Relaxed surfaces of OF3K19BaC8N16 (Cm)

Miller indices refer to the conventional cell with roughly a = 11.4 Å, b = 11.2 Å, c = 13.6 Å, beta = 93.5°. A slab's termination, or an adsorbate's site, needn't be the most stable one. Unless it was free, the lattice is the bulk crystal's, which may come from another functional.

A (010) slab (2 Ba, 16 C, 6 F, 38 K, 32 N and 2 O atoms), relaxed in r2SCAN+rVV10 with the first 48 atoms held:
96
Lattice="11.348 0 0 0.8404 13.6229 0 0 0 24.2152" pbc="T T F"
O 0.009 0.153 10.722
Ba 11.287 2.444 10.722
K 5.632 2.495 10.722
N 8.537 2.941 10.722
N 2.855 2.98 10.722
C 2.358 4.114 10.722
C 8.022 4.067 10.722
N 1.828 5.23 10.722
N 7.504 5.186 10.722
K 4.732 5.687 10.722
K 10.375 5.775 10.722
K 7.479 7.993 10.722
K 1.795 8.051 10.722
N 4.707 8.43 10.722
N 10.363 8.465 10.722
C 4.181 9.551 10.722
C 9.835 9.585 10.722
N 3.654 10.666 10.722
N 9.301 10.697 10.722
K 6.542 11.091 10.722
K 0.866 11.198 10.722
K 3.624 13.542 10.722
K 9.374 13.536 10.722
F 6.505 13.61 10.722
K 2.797 2.49 13.513
K 8.471 2.49 13.525
N 5.707 2.944 13.515
N 11.381 2.944 13.522
C 5.182 4.065 13.516
C 10.856 4.065 13.522
N 4.655 5.182 13.527
N 10.329 5.182 13.511
K 1.883 5.679 13.517
K 7.557 5.679 13.52
K 4.644 7.985 13.513
K 10.318 7.985 13.525
N 1.868 8.422 13.527
N 7.542 8.422 13.511
C 1.336 9.54 13.527
C 7.01 9.54 13.51
N 0.805 10.654 13.529
N 6.479 10.654 13.509
K 3.709 11.08 13.517
K 9.383 11.08 13.521
K 0.837 13.526 13.493
K 6.511 13.526 13.545
F 3.676 13.606 13.519
F 9.35 13.606 13.519
K 2.866 2.465 7.923
K 8.48 2.469 7.912
N 5.763 2.936 7.926
N 11.45 2.957 7.925
C 5.199 4.036 7.927
C 10.867 4.05 7.925
N 4.625 5.134 7.947
K 1.872 5.716 7.911
K 7.519 5.717 7.908
K 4.667 7.902 7.91
K 10.341 7.922 7.901
N 1.911 8.454 7.913
N 7.581 8.464 7.927
C 1.324 9.546 7.895
C 6.997 9.558 7.912
N 0.742 10.635 7.899
N 6.422 10.652 7.918
K 9.345 11.106 7.948
N 10.28 5.138 7.955
K 3.679 11.098 7.953
K 0.839 13.51 8.061
F 3.755 13.6 8.134
K 6.509 13.585 8.062
F 9.276 13.606 8.132
F 11.339 0.011 16.083
O 5.68 0.19 16.1
K 3.694 13.538 16.182
K 9.292 13.539 16.185
Ba 5.647 2.422 16.344
K 11.331 2.493 16.284
N 2.935 2.992 16.318
N 8.56 3.018 16.314
C 2.358 4.089 16.322
C 8.031 4.137 16.323
N 1.777 5.178 16.307
N 7.469 5.239 16.315
K 4.687 5.825 16.334
K 10.376 5.772 16.339
K 1.829 7.963 16.329
K 7.491 8.029 16.321
N 4.728 8.509 16.304
N 10.435 8.493 16.312
C 4.149 9.605 16.325
C 9.847 9.584 16.329
N 3.565 10.692 16.325
N 9.263 10.671 16.323
K 0.831 11.142 16.3
K 6.501 11.268 16.332

A (010) slab (2 Ba, 16 C, 6 F, 38 K, 32 N and 2 O atoms), relaxed in r2SCAN+rVV10 with the first 24 atoms held:
96
Lattice="11.348 0 0 0.8404 13.6229 0 0 0 26.9696" pbc="T T F"
K 6.511 13.526 13.441
K 2.797 2.49 13.473
K 8.471 2.49 13.461
N 5.707 2.944 13.47
N 11.381 2.944 13.464
C 5.182 4.065 13.47
C 10.856 4.065 13.464
N 4.655 5.182 13.459
N 10.329 5.182 13.475
K 1.883 5.679 13.469
K 7.557 5.679 13.465
K 4.644 7.985 13.473
K 10.318 7.985 13.461
N 1.868 8.422 13.459
N 7.542 8.422 13.475
C 1.336 9.54 13.458
C 7.01 9.54 13.475
N 0.805 10.654 13.457
N 6.479 10.654 13.477
K 3.709 11.08 13.469
K 9.383 11.08 13.465
K 0.837 13.526 13.493
F 3.676 13.606 13.467
F 9.35 13.606 13.467
K 5.214 12.547 8.533
N 3.737 10.944 10.217
O 5.469 0.111 10.428
C 4.2 9.801 10.376
N 2.924 2.981 10.57
N 8.497 2.984 10.591
C 2.365 4.089 10.575
C 7.987 4.113 10.571
N 1.803 5.186 10.6
N 7.426 5.216 10.572
N 10.429 8.505 10.592
N 4.685 8.679 10.56
C 9.866 9.608 10.563
N 9.311 10.712 10.558
Ba 5.617 2.42 10.73
K 10.368 5.773 10.709
K 4.673 5.905 10.712
K 1.824 7.955 10.698
K 7.519 7.989 10.695
K 0.859 11.144 10.725
F 11.3 0.036 10.788
K 11.283 2.552 10.755
K 9.385 13.579 10.785
K 6.65 11.183 10.938
K 2.63 0.093 10.984
F 6.497 13.621 15.87
O 0.014 0.149 16.044
N 2.883 2.999 16.215
N 8.544 2.965 16.212
C 2.358 4.12 16.22
C 8.027 4.091 16.208
N 1.808 5.227 16.216
N 7.52 5.216 16.196
N 4.691 8.394 16.192
N 10.387 8.457 16.213
C 4.186 9.524 16.193
C 9.831 9.563 16.219
N 3.666 10.644 16.186
N 9.262 10.658 16.214
K 9.372 13.541 16.205
K 3.635 13.561 16.212
K 10.363 5.757 16.325
K 1.809 8.041 16.34
K 5.673 2.421 16.44
Ba 11.303 2.415 16.379
K 4.744 5.64 16.364
K 7.463 8.031 16.368
K 0.849 11.214 16.351
K 6.508 11.192 16.451
F 3.375 13.615 18.709
F 9.673 13.598 18.699
N 5.889 3.27 19.041
N 10.315 5.069 19.028
N 6.316 10.297 19.032
K 0.848 13.497 18.982
K 3.032 2.379 19.136
K 8.423 2.359 19.143
N 11.515 2.906 19.115
C 10.908 3.985 19.092
C 5.169 4.267 19.079
N 4.46 5.283 19.093
K 7.596 5.622 19.145
K 1.821 5.717 19.137
N 7.757 8.294 19.115
N 1.903 8.482 19.074
C 7.043 9.306 19.088
C 1.305 9.57 19.095
N 0.691 10.64 19.093
K 3.737 11.183 19.056
K 9.21 11.175 19.073
K 10.402 7.901 19.152
K 4.61 7.965 19.158

A (40-1) slab (4 Ba, 32 C, 12 F, 76 K, 64 N and 4 O atoms), relaxed in r2SCAN+rVV10 with the first 96 atoms held:
192
Lattice="11.1857 0 0 5.5928 27.537 0 0 0 25.1546" pbc="T T F"
N 2.793 3.731 10.707
N 8.393 3.731 10.707
N 5.593 17.497 10.714
N 11.186 17.538 10.717
K 11.186 3.298 10.847
K 8.395 17.061 10.845
K 13.976 17.061 10.845
Ba 5.593 3.25 10.873
N 5.593 9.341 10.914
N 11.186 9.304 10.901
N 8.381 23.064 10.905
N 13.99 23.064 10.905
K 2.79 8.873 11.028
K 8.395 8.873 11.028
C 11.186 18.731 11.044
K 5.593 22.649 11.029
K 11.186 22.708 11.03
O 5.593 0.973 11.135
C 2.793 4.917 11.064
C 8.392 4.917 11.064
C 5.593 18.686 11.061
K 2.822 0.728 11.184
K 8.363 0.728 11.184
F 11.186 0.812 11.178
K 5.593 14.502 11.157
K 11.186 14.519 11.231
F 8.389 14.575 11.171
F 13.982 14.575 11.171
K 11.186 6.587 11.274
K 5.593 6.678 11.292
C 5.593 10.526 11.274
C 11.186 10.489 11.259
K 8.391 20.348 11.287
K 13.98 20.348 11.287
C 8.381 24.249 11.269
C 13.991 24.249 11.269
N 2.805 6.097 11.423
N 8.381 6.097 11.423
N 5.593 19.869 11.412
N 11.186 19.912 11.406
K 2.794 12.07 11.504
K 8.391 12.07 11.504
K 5.593 25.851 11.506
K 11.186 25.957 11.493
N 5.593 11.703 11.641
N 11.186 11.669 11.619
N 8.379 25.427 11.632
N 13.992 25.427 11.632
N 5.593 4.14 13.521
N 11.186 4.181 13.524
N 8.386 17.911 13.514
N 13.985 17.911 13.514
K 2.79 3.704 13.652
K 8.395 3.704 13.652
N 2.804 9.707 13.712
N 8.381 9.707 13.712
Ba 11.186 17.43 13.68
K 5.593 17.478 13.654
N 5.593 23.484 13.708
N 11.186 23.521 13.721
K 5.593 9.292 13.836
K 11.186 9.351 13.838
K 8.383 23.052 13.835
K 13.988 23.052 13.835
C 5.593 5.329 13.868
C 11.186 5.374 13.851
O 11.186 15.153 13.942
C 8.386 19.096 13.871
C 13.985 19.096 13.871
K 5.593 1.144 13.964
F 2.797 1.218 13.978
F 8.389 1.218 13.978
K 11.186 1.162 14.038
K 8.415 14.907 13.991
K 13.956 14.907 13.991
F 5.593 14.992 13.985
K 2.795 6.991 14.094
K 8.391 6.991 14.094
C 2.805 10.891 14.076
C 8.381 10.891 14.076
K 5.593 20.767 14.081
K 11.186 20.858 14.099
C 5.593 24.669 14.066
C 11.186 24.706 14.081
N 5.593 6.512 14.219
N 11.186 6.555 14.213
N 8.397 20.277 14.23
N 13.974 20.277 14.23
K 5.593 12.494 14.313
K 11.186 12.6 14.3
K 8.387 26.25 14.311
K 13.984 26.25 14.311
N 2.806 12.07 14.439
N 8.379 12.07 14.439
N 5.593 25.849 14.426
N 11.186 25.883 14.448
K 2.768 2.826 8.017
K 8.418 2.826 8.017
N 11.186 3.24 7.999
N 5.593 3.309 7.989
Ba 5.593 16.562 8.011
N 8.393 17.037 7.996
N 13.978 17.037 7.996
K 11.186 16.579 8.075
C 11.186 4.449 8.246
C 5.593 4.526 8.214
K 11.186 8.346 8.186
K 5.593 8.456 8.192
N 2.779 8.884 8.196
N 8.407 8.884 8.196
C 8.39 18.25 8.241
C 13.981 18.25 8.241
K 8.399 22.156 8.196
K 13.972 22.156 8.196
N 5.593 22.719 8.188
N 11.186 22.654 8.175
C 2.788 10.098 8.444
C 8.398 10.098 8.444
C 5.593 23.933 8.439
C 11.186 23.87 8.414
K 5.593 0.38 8.54
K 11.186 0.431 8.537
N 5.593 5.724 8.535
K 2.793 6.217 8.486
K 8.392 6.217 8.486
K 8.376 14.126 8.543
K 13.996 14.126 8.543
N 8.377 19.452 8.545
N 13.995 19.452 8.545
K 11.186 19.991 8.473
K 5.593 20.086 8.522
F 2.744 0.425 8.606
F 8.442 0.425 8.606
N 11.186 5.653 8.557
F 11.186 14.179 8.65
O 5.593 14.413 8.569
K 11.186 11.685 8.718
K 5.593 11.867 8.692
N 5.593 25.132 8.744
N 11.186 25.07 8.714
K 8.392 25.478 8.732
K 13.979 25.478 8.732
N 2.794 11.297 8.753
N 8.391 11.297 8.753
K 5.593 4.081 16.411
N 2.796 4.525 16.383
N 8.389 4.525 16.383
N 5.593 18.284 16.391
N 11.186 18.271 16.371
F 5.593 1.61 16.521
O 11.186 1.83 16.516
Ba 11.186 4.061 16.527
F 8.324 15.399 16.541
F 14.048 15.399 16.541
K 8.354 17.882 16.452
K 14.017 17.882 16.452
K 2.78 1.537 16.628
K 8.406 1.537 16.628
K 2.802 9.654 16.627
K 8.383 9.654 16.627
N 5.593 10.16 16.601
N 11.186 10.197 16.6
K 11.186 15.326 16.637
K 5.593 15.379 16.621
K 11.186 23.407 16.636
K 5.593 23.455 16.642
N 8.402 23.91 16.578
N 13.969 23.91 16.578
C 2.797 5.728 16.69
C 8.388 5.728 16.69
C 5.593 19.49 16.678
C 11.186 19.476 16.672
N 2.786 6.937 16.943
N 8.4 6.937 16.943
K 5.593 7.483 16.928
K 11.186 7.581 16.914
C 5.593 11.364 16.914
C 11.186 11.398 16.922
N 5.593 20.706 16.911
N 11.186 20.685 16.921
K 8.373 21.253 16.936
K 13.999 21.253 16.936
C 8.399 25.111 16.903
C 13.973 25.111 16.903
K 2.797 12.98 17.105
K 8.389 12.98 17.105
K 11.186 26.735 17.12
K 5.593 26.891 17.121
N 5.593 12.572 17.159
N 11.186 12.601 17.187
N 8.398 26.316 17.16
N 13.974 26.316 17.16

A (001) slab (1 Ba, 8 C, 3 F, 19 K, 16 N and 1 O atoms), relaxed in r2SCAN+rVV10 with the first 12 atoms held:
48
Lattice="7.9671 0 0 -0.1148 7.9662 0 0 0 27.0949" pbc="T T F"
C 2.316 1.648 12.062
C 6.288 1.655 12.11
C 2.254 5.632 12.064
C 6.237 5.627 12.062
N 2.683 1.271 13.178
N 6.665 1.284 13.227
N 2.623 5.267 13.183
N 6.62 5.265 13.178
K 0.621 3.312 13.676
K 4.597 3.322 13.684
K 4.549 7.298 13.676
K 0.578 7.283 13.772
K 6.003 1.936 7.892
K 1.937 1.96 7.878
F 3.926 3.984 7.944
K 1.868 6.012 7.871
K 5.921 6.002 7.878
F 3.976 0.002 7.956
F 7.908 3.991 7.956
O 7.958 0.009 8.182
K -0.035 3.953 10.443
K 3.952 3.958 10.433
Ba -0.069 7.921 10.438
K 3.899 7.945 10.443
N 1.942 2.024 10.945
N 1.89 5.99 10.938
N 5.857 5.995 10.945
N 5.929 2.009 10.983
K 2.711 1.264 15.96
K 6.689 1.26 15.985
K 2.649 5.242 15.966
K 6.627 5.237 15.96
N 0.636 3.306 16.457
N 4.613 3.306 16.465
N 0.58 7.281 16.501
N 4.556 7.282 16.457
C 1.049 2.896 17.55
C 5.029 2.896 17.557
C 0.997 6.87 17.592
C 4.972 6.876 17.55
N 1.46 2.486 18.64
N 5.445 2.486 18.644
N 5.388 6.47 18.64
N 1.41 6.463 18.682
K 3.415 0.561 19.095
K 7.398 0.561 19.106
K 3.36 4.541 19.104
K 7.34 4.544 19.095

A (20-1) slab (2 Ba, 16 C, 6 F, 38 K, 32 N and 2 O atoms), relaxed in r2SCAN+rVV10 with the first 38 atoms held:
96
Lattice="11.1857 0 0 5.5928 14.455 0 0 0 25.7031" pbc="T T F"
N 8.381 11.107 11.338
N 13.99 11.107 11.338
K 5.593 13.957 11.387
K 11.186 14.058 11.353
K 5.593 10.724 11.54
K 11.186 10.782 11.531
C 8.381 12.339 11.465
C 13.991 12.339 11.465
N 8.379 13.566 11.593
N 13.992 13.566 11.593
N 5.593 5.609 12.232
N 11.186 5.649 12.227
K 8.391 8.517 12.241
K 13.98 8.517 12.241
C 5.593 6.842 12.341
C 11.186 6.883 12.316
K 2.79 5.206 12.445
K 8.395 5.206 12.445
N 11.186 8.112 12.442
N 5.593 8.071 12.456
F 2.797 2.831 13.247
K 5.593 2.756 13.248
F 8.389 2.831 13.247
K 11.186 2.788 13.318
N 5.593 12.063 14.007
N 11.186 12.102 14.012
K 2.794 0.438 14.061
K 8.391 0.438 14.061
C 5.593 13.295 14.128
C 11.186 13.334 14.135
K 8.383 11.664 14.215
K 13.988 11.664 14.215
N 5.593 0.105 14.266
N 11.186 0.067 14.251
N 2.8 6.558 14.898
N 8.386 6.558 14.898
K 5.593 9.47 14.9
K 11.186 9.563 14.9
K 11.186 0.85 8.144
K 5.593 0.805 8.182
F 2.721 0.932 8.23
F 8.464 0.932 8.23
N 5.593 10.218 8.72
N 11.186 10.162 8.719
C 11.186 11.399 8.748
K 8.399 9.716 8.838
K 13.972 9.716 8.838
C 5.593 11.455 8.752
N 11.186 12.632 8.844
N 5.593 12.687 8.844
K 8.386 13.013 8.751
K 13.986 13.013 8.751
K 11.186 7.642 9.554
K 5.593 7.741 9.582
N 2.803 4.708 9.67
N 8.382 4.708 9.67
C 2.801 5.944 9.671
C 8.385 5.944 9.671
N 2.808 7.182 9.73
N 8.378 7.182 9.73
Ba 5.593 4.236 9.794
K 11.186 4.281 9.839
O 5.593 2.111 10.508
K 2.802 1.904 10.597
K 8.383 1.904 10.597
F 11.186 1.912 10.575
C 8.387 7.792 15.03
C 13.984 7.792 15.03
Ba 11.186 6.12 15.215
K 5.593 6.165 15.167
N 8.398 9.016 15.181
N 13.973 9.016 15.181
O 11.186 3.882 15.65
K 2.762 3.621 15.726
K 8.424 3.621 15.726
F 5.593 3.717 15.658
K 5.593 1.499 16.729
K 11.186 1.625 16.735
N 8.401 13.103 16.7
N 13.97 13.103 16.7
C 8.405 14.339 16.819
C 13.966 14.339 16.819
N 2.819 1.116 16.862
N 8.367 1.116 16.862
K 5.593 12.722 16.878
K 11.186 12.675 16.881
N 5.593 7.698 17.529
N 11.186 7.674 17.539
K 8.377 10.614 17.618
K 13.994 10.614 17.618
K 2.855 7.208 17.743
K 8.33 7.208 17.743
C 5.593 8.93 17.66
C 11.186 8.908 17.666
N 11.186 10.141 17.723
N 5.593 10.167 17.711
